Relaxed structures: P63/mmc Lu(0001) on P63/mmc WS2(0001)

3 cells of Lu(0001) on 4 of WS2(0001), with [01-10] along [11-20]; the film is strained by +4.5% and +4.5% in the plane and −2.2% along its normal. The learned potential PET-MAD placed the film on the substrate, for up to three pairs of terminations. DFT then relaxed up to 6 Å on each side of the interface, with the rest of the substrate held and the rest of the film rigid, and the same atoms of each slab alone.

The interface (Lu15S32W16), relaxed in r2SCAN+rVV10:
63
Lattice="6.3348 0 0 -3.1674 5.4861 0 0 0 48" pbc="T T F"
S 1.585 0.913 6.794
S 4.752 0.913 6.794
S 0.001 3.656 6.794
S 3.169 3.656 6.794
W -0.001 1.827 8.355
W 3.167 1.827 8.355
W -1.584 4.57 8.355
W 1.583 4.57 8.355
S 1.584 0.914 9.918
S 4.751 0.914 9.918
S 0 3.657 9.918
S 3.168 3.657 9.918
S 0 1.829 12.97
S 3.167 1.829 12.97
S -1.584 4.572 12.97
S 1.584 4.572 12.97
W 1.584 0.914 14.532
W 4.751 0.914 14.532
W 0 3.657 14.532
W 3.167 3.657 14.532
S 0 1.829 16.094
S 3.167 1.829 16.094
S -1.584 4.572 16.094
S 1.584 4.572 16.094
S 1.584 0.914 19.18
S 4.751 0.914 19.18
S 0 3.657 19.18
S 3.167 3.657 19.18
W 0 1.829 20.742
W 3.167 1.829 20.742
W -1.584 4.572 20.742
W 1.584 4.572 20.742
S 1.584 0.914 22.304
S 4.751 0.914 22.304
S 0 3.657 22.304
S 3.167 3.657 22.304
S 1.585 4.58 25.338
S 0.022 1.824 25.381
S 3.145 1.823 25.382
S -1.582 4.605 25.378
W 4.75 0.905 26.907
W 0.015 3.674 26.905
W 3.158 3.676 26.904
W 1.582 0.919 26.98
S 1.586 4.579 28.462
S -0.036 1.854 28.601
S 3.201 1.858 28.605
S -1.577 4.538 28.603
Lu 1.585 0.916 30.606
Lu 4.746 2.746 30.781
Lu 1.585 4.577 31.108
Lu -0.473 0.995 33.469
Lu 2.674 2.659 33.47
Lu -0.624 4.587 33.467
Lu 1.582 0.919 36.131
Lu -1.585 2.748 36.131
Lu 1.582 4.577 36.131
Lu 5.804 0.915 38.769
Lu 2.637 2.744 38.769
Lu -0.531 4.572 38.769
Lu 1.58 0.906 41.324
Lu 4.747 2.735 41.324
Lu 1.58 4.564 41.324

The strained slab of P63/mmc Lu(0001) alone (Lu15), relaxed in r2SCAN+rVV10:
15
Lattice="6.3348 0 0 -3.1674 5.4861 0 0 0 24" pbc="T T F"
Lu 1.597 0.926 6.741
Lu -1.571 2.754 6.741
Lu 1.596 4.584 6.742
Lu -0.516 0.925 9.329
Lu 2.651 2.753 9.328
Lu -0.516 4.582 9.329
Lu 1.599 0.931 11.999
Lu -1.568 2.759 11.999
Lu 1.599 4.588 11.999
Lu -0.513 0.926 14.637
Lu 2.654 2.755 14.637
Lu -0.514 4.584 14.637
Lu 1.597 0.918 17.192
Lu -1.571 2.746 17.192
Lu 1.597 4.575 17.192
